Relaxed structures: amorphous C at 3.079 g/cm³

A learned potential made each cell by melting and quenching, and DFT then relaxed it at 0 K.

A cell of the glass, at a fixed density (C100), relaxed in r2SCAN+rVV10:
100
Lattice="8.6525 0 0 0 8.6525 0 0 0 8.6525" pbc="T T T"
C 6.817 4.341 0.123
C 6.733 1.329 0.248
C 2.78 1.51 0.223
C 1.428 0.971 0.371
C 5.491 5.191 0.579
C 2.548 5.424 0.62
C 7.908 2.139 0.702
C 0.979 5.4 0.766
C 2.962 6.991 0.802
C 6.716 7.417 0.912
C 0.596 1.865 1.01
C 0.443 4.071 1.148
C 4.807 2.801 1.187
C 7.689 3.541 1.172
C 4.626 0.09 1.278
C 6.195 0.174 1.262
C 3.39 2.202 1.406
C 5.665 6.44 1.383
C 8.238 7.434 1.436
C 4.771 4.292 1.517
C 4.327 7.263 1.534
C 3.208 4.737 1.798
C 0.644 6.427 1.913
C 1.128 3.045 1.959
C 2.066 7.121 2.06
C 2.605 3.267 2.17
C 4.073 1.123 2.296
C 6.986 0.521 2.444
C 8.191 8.557 2.423
C 5.139 2.172 2.629
C 7.507 3.024 2.81
C 2.896 5.97 2.825
C 5.402 4.466 2.938
C 5.52 5.988 2.954
C 4.208 6.795 3.021
C 2.074 8.36 3.023
C 6.569 1.774 3.07
C 0.436 5.773 3.244
C 0.685 0.249 3.256
C 3.332 0.485 3.433
C 0.329 2.85 3.367
C 3.034 3.157 3.629
C 4.558 3.349 3.58
C 6.832 4.022 3.616
C 1.912 5.482 3.794
C 7.716 5.222 3.919
C 6.651 6.285 3.854
C 4.3 8.007 3.892
C 0.528 1.501 4.041
C 1.399 7.937 4.266
C 3.02 1.713 4.415
C 1.058 6.552 4.387
C 2.252 4.212 4.492
C 6.646 1.674 4.601
C 6.654 7.357 4.615
C 5.428 8.25 4.589
C 0.816 3.723 4.788
C 8.03 1.281 5.039
C 6.422 3.103 5.015
C 4.942 3.224 4.995
C 1.66 1.501 5.125
C 5.52 0.888 5.323
C 8.469 4.889 5.259
C 4.259 1.883 5.393
C 0.327 6.253 5.622
C 1.4 8.651 5.606
C 3.086 4.601 5.703
C 7.729 7.359 5.692
C 8.469 0.032 5.82
C 4.427 4.341 5.806
C 0.995 2.721 5.942
C 8.3 2.123 6.321
C 7.116 3.177 6.441
C 7.679 4.531 6.432
C 5.697 0.437 6.842
C 3.783 1.911 6.794
C 6.63 5.49 6.805
C 6.745 6.959 6.831
C 2.28 4.92 6.894
C 1.204 6.263 6.912
C 5.399 7.605 6.893
C 5.314 4.673 6.981
C 8.357 0.759 7.11
C 1.768 3.397 7.051
C 1.833 7.864 7.081
C 2.784 2.449 7.53
C 4.398 6.964 7.52
C 7.02 0.459 7.696
C 4.726 1.226 7.672
C 6.106 3.426 7.683
C 7.738 5.109 7.831
C 0.823 0.007 8.013
C 4.563 5.469 7.968
C 3.147 5.022 8.06
C 7.2 7.663 8.115
C 3.203 7.755 8.054
C 0.3 6.051 8.165
C 5.544 2.256 8.526
C 3.843 0.432 8.588
C 8.603 7.522 8.581

A cell of the glass, at a fixed density (C100), relaxed in r2SCAN+rVV10:
100
Lattice="8.6525 0 0 0 8.6525 0 0 0 8.6525" pbc="T T T"
C 8.033 7.422 0.006
C 6.129 4.169 0.094
C 4.346 1.728 0.308
C 2.518 3.63 0.398
C 0.304 5.002 0.416
C 1.929 5.199 0.503
C 7.906 6.1 0.623
C 4.92 4.277 0.666
C 1.547 8.114 0.675
C 0.062 8.565 0.669
C 3.981 3.18 0.876
C 2.423 0.69 0.955
C 4.796 6.819 1.037
C 0.226 2.744 1.265
C 8.336 4.025 1.381
C 3.94 0.643 1.51
C 1.751 2.987 1.511
C 4.645 5.48 1.467
C 1.533 7.178 1.84
C 1.989 5.889 1.89
C 4.413 7.882 1.876
C 1.788 1.57 1.97
C 7.251 4.469 2.013
C 7.408 5.874 1.977
C 8.459 0.24 2.098
C 0.283 1.628 2.268
C 3.914 3.03 2.401
C 7.152 0.135 2.741
C 3.924 1.512 2.803
C 2.43 3.586 2.773
C 4.56 5.228 2.847
C 6.383 1.234 2.861
C 0.794 7.981 2.856
C 6.484 3.91 3.11
C 2.11 4.994 3.081
C 4.896 3.852 3.214
C 2.464 1.39 3.267
C 7.438 6.301 3.325
C 8.442 2.306 3.492
C 6.944 2.518 3.48
C 4.229 7.539 3.495
C 5.171 1.151 3.675
C 1.873 0.122 3.793
C 4.674 6.167 3.79
C 8.576 7.251 3.839
C 7.157 7.727 3.767
C 2.162 2.699 3.963
C 2.818 7.647 4
C 6.84 5.106 4.091
C 0.695 2.96 4.183
C 2.052 5.339 4.434
C 5.015 8.554 4.466
C 5.758 2.175 4.627
C 4.745 3.327 4.704
C 2.091 6.728 4.653
C 5.564 5.663 4.855
C 6.355 7.997 5.029
C 1.168 0.149 5.121
C 3.256 2.763 5.137
C 0.78 7.313 5.095
C 7.65 4.708 5.225
C 0.317 3.788 5.302
C 4.19 0.299 5.629
C 3.254 1.36 5.613
C 5.173 4.412 5.699
C 1.604 4.563 5.698
C 6.488 1.649 5.812
C 6.094 6.695 5.8
C 7.004 0.408 5.946
C 0.6 1.192 6.103
C 7.555 6.008 6.114
C 2.045 0.773 6.191
C 6.659 4.092 6.236
C 0.005 2.651 6.305
C 2.763 3.659 6.336
C 0.234 6.639 6.303
C 7.059 2.731 6.61
C 3.923 4.647 6.566
C 4.029 8.17 6.749
C 1.136 5.477 6.815
C 8.313 0.341 6.918
C 4.82 6.912 7.041
C 3.685 5.841 7.139
C 7.341 5.064 7.202
C 2.709 0.031 7.334
C 0.248 7.63 7.368
C 0.56 3.086 7.588
C 0.171 4.588 7.65
C 2.158 2.898 7.741
C 2.246 6.08 7.786
C 1.776 7.609 7.937
C 6.715 2.825 8.224
C 2.87 1.339 8.254
C 8.079 0.926 8.358
C 6.663 5.52 8.421
C 5.645 6.816 8.404
C 6.62 7.874 8.536
C 6.606 0.575 8.56
C 5.787 1.682 8.579
C 8.304 2.381 8.576

A cell of the glass, at a fixed density (C100), relaxed in r2SCAN+rVV10:
100
Lattice="8.6525 0 0 0 8.6525 0 0 0 8.6525" pbc="T T T"
C 4.294 2.397 0.07
C 6.624 4.442 0.259
C 7.239 3.255 0.411
C 4.017 5.483 0.5
C 2.021 8.604 0.458
C 6.465 6.992 0.649
C 8.016 7.259 0.592
C 2.638 4.774 0.721
C 8.227 0.138 0.856
C 2.073 6.228 0.953
C 3.441 8.229 1.004
C 0.831 3.361 1.098
C 5.834 0.773 1.184
C 6.359 5.586 1.206
C 3.422 6.746 1.23
C 8.217 2.903 1.371
C 0.974 0.275 1.458
C 4.678 2.694 1.534
C 4.963 5.286 1.694
C 6.07 8.021 1.682
C 7.123 0.467 1.788
C 8.417 6.369 1.783
C 2.629 4.089 2.072
C 1.151 6.38 2.086
C 4.96 1.416 2.226
C 7.387 5.584 2.209
C 1.426 3.48 2.345
C 4.989 3.943 2.345
C 3.918 0.24 2.364
C 4.204 6.467 2.457
C 8.138 2.422 2.718
C 5.054 7.69 2.721
C 1.389 0.482 2.841
C 3.657 3.86 2.918
C 7.275 1.243 3.062
C 2.769 0.638 3.226
C 0.66 2.838 3.344
C 7.107 4.772 3.348
C 1.778 6.359 3.288
C 6.089 3.844 3.361
C 5.811 1.505 3.512
C 3.184 6.427 3.541
C 0.638 0.223 4.04
C 7.353 7.535 4.128
C 5.81 7.622 4.091
C 7.844 0.325 4.184
C 3.393 3.697 4.25
C 5.802 2.822 4.413
C 7.824 5.133 4.449
C 8.203 6.501 4.397
C 3.053 1.097 4.546
C 1.044 6.543 4.547
C 5.603 0.44 4.561
C 0.957 2.848 4.765
C 3.641 6.64 4.799
C 5.082 6.633 4.931
C 4.44 3.314 5.038
C 2.082 3.998 4.999
C 1.242 7.938 4.994
C 4.26 0.712 5.128
C 6.941 0.783 5.4
C 2.066 1.879 5.54
C 6.843 2.325 5.525
C 1.651 5.437 5.487
C 8.26 2.994 5.674
C 7.972 4.459 5.725
C 5.345 5.56 5.698
C 2.936 6.128 6.04
C 1.678 8.203 6.201
C 2.457 3.273 6.269
C 6.568 5.079 6.44
C 4.396 0.497 6.486
C 3.996 3.672 6.451
C 0.588 5.039 6.496
C 4.104 5.271 6.548
C 1.636 0.914 6.609
C 7.226 6.332 6.81
C 6.912 0.205 6.937
C 6.171 2.366 6.962
C 2.55 7.321 7.008
C 0.09 2.738 7.101
C 8.562 6.179 7.134
C 6.503 7.447 7.087
C 5.649 1.001 7.208
C 1.225 3.791 7.247
C 3.713 8.263 7.228
C 0.591 1.402 7.478
C 5.039 3.263 7.478
C 5.798 4.564 7.747
C 7.399 2.399 7.899
C 4.756 5.668 7.889
C 7.948 0.886 8.028
C 1.969 1.224 8.121
C 5.453 7.117 8.116
C 0.308 6.924 8.166
C 1.727 7.17 8.409
C 2.746 2.395 8.525
C 4.392 8.292 8.49
C 5.102 0.961 8.567
C 1.833 3.672 8.642

A cell of the glass, at a fixed density (C100), relaxed in r2SCAN+rVV10:
100
Lattice="8.6525 0 0 0 8.6525 0 0 0 8.6525" pbc="T T T"
C 3.173 3.154 0.121
C 5.088 4.675 0.059
C 1.456 5.144 0.233
C 6.525 1.106 0.251
C 7.671 2.037 0.335
C 6.745 8.327 0.496
C 6.962 3.333 0.612
C 1.808 0.536 0.711
C 5.162 1.529 0.791
C 7.247 5.779 0.833
C 4.177 3.835 0.897
C 7.916 4.414 0.877
C 2.049 3 1.006
C 1.351 1.853 1.15
C 5.821 5.483 1.23
C 3.523 6.343 1.244
C 5.422 7.935 1.175
C 4.711 0.378 1.52
C 7.818 8.094 1.489
C 1.956 4.422 1.552
C 0.013 1.8 1.693
C 4.856 2.711 1.661
C 4.964 6.663 1.662
C 3.45 4.869 1.774
C 8.013 6.725 1.848
C 1.904 8.394 1.837
C 6.165 3.195 2.046
C 2.5 7.076 2.055
C 8.289 4.277 2.321
C 8.327 0.468 2.413
C 0.976 6.354 2.393
C 5.866 4.598 2.491
C 0.967 4.878 2.599
C 4.059 0.766 2.723
C 8.421 2.844 2.771
C 4.12 2.202 2.875
C 4.48 5.011 3.096
C 0.996 8.55 3.144
C 7.172 0.873 3.247
C 7.046 2.386 3.249
C 7.106 4.962 3.228
C 4.74 6.555 3.19
C 7.337 6.456 3.276
C 3.342 7.209 3.449
C 3.634 0.003 3.748
C 0.969 7.06 3.674
C 0.778 2.954 3.875
C 6.114 7.124 3.92
C 3.775 2.84 4.014
C 6.388 0.088 4.088
C 1.125 4.413 4.055
C 3.876 4.312 4.272
C 8.398 6.616 4.342
C 1.344 0.576 4.412
C 2.312 6.575 4.37
C 2.42 4.959 4.618
C 1.209 1.943 4.658
C 6.877 2.942 4.662
C 7.2 4.437 4.688
C 8.63 5.155 4.881
C 3.584 0.557 5.118
C 5.976 0.77 5.257
C 3.486 2.099 5.301
C 6.26 6.622 5.431
C 6.341 2.134 5.648
C 4.662 4.402 5.647
C 2.19 8.637 5.584
C 6.185 5.073 5.692
C 2.03 2.201 5.847
C 2.419 7.14 5.764
C 7.912 7.068 5.758
C 4.883 0.086 5.92
C 5.042 7.299 5.94
C 3.85 6.679 6.044
C 2.345 4.857 6.135
C 0.152 5.848 6.244
C 4.304 3.013 6.41
C 3.802 5.279 6.459
C 1.607 6.122 6.62
C 1.734 0.847 6.72
C 1.897 3.384 6.73
C 8.017 8.225 6.849
C 0.21 0.8 6.987
C 5.609 2.57 7.029
C 6.767 4.9 7.143
C 4.647 0.216 7.347
C 3.184 3.152 7.448
C 8.169 5.241 7.372
C 0.655 3.192 7.6
C 8.56 2.019 7.732
C 4.178 5.511 7.849
C 7.265 7.647 7.892
C 5.362 1.369 7.954
C 6.119 3.802 7.984
C 7.233 6.181 8.045
C 3.542 8.162 7.97
C 2.428 0.353 8.078
C 1.984 6.094 8.1
C 0.269 4.429 8.378
C 3.365 6.573 8.449
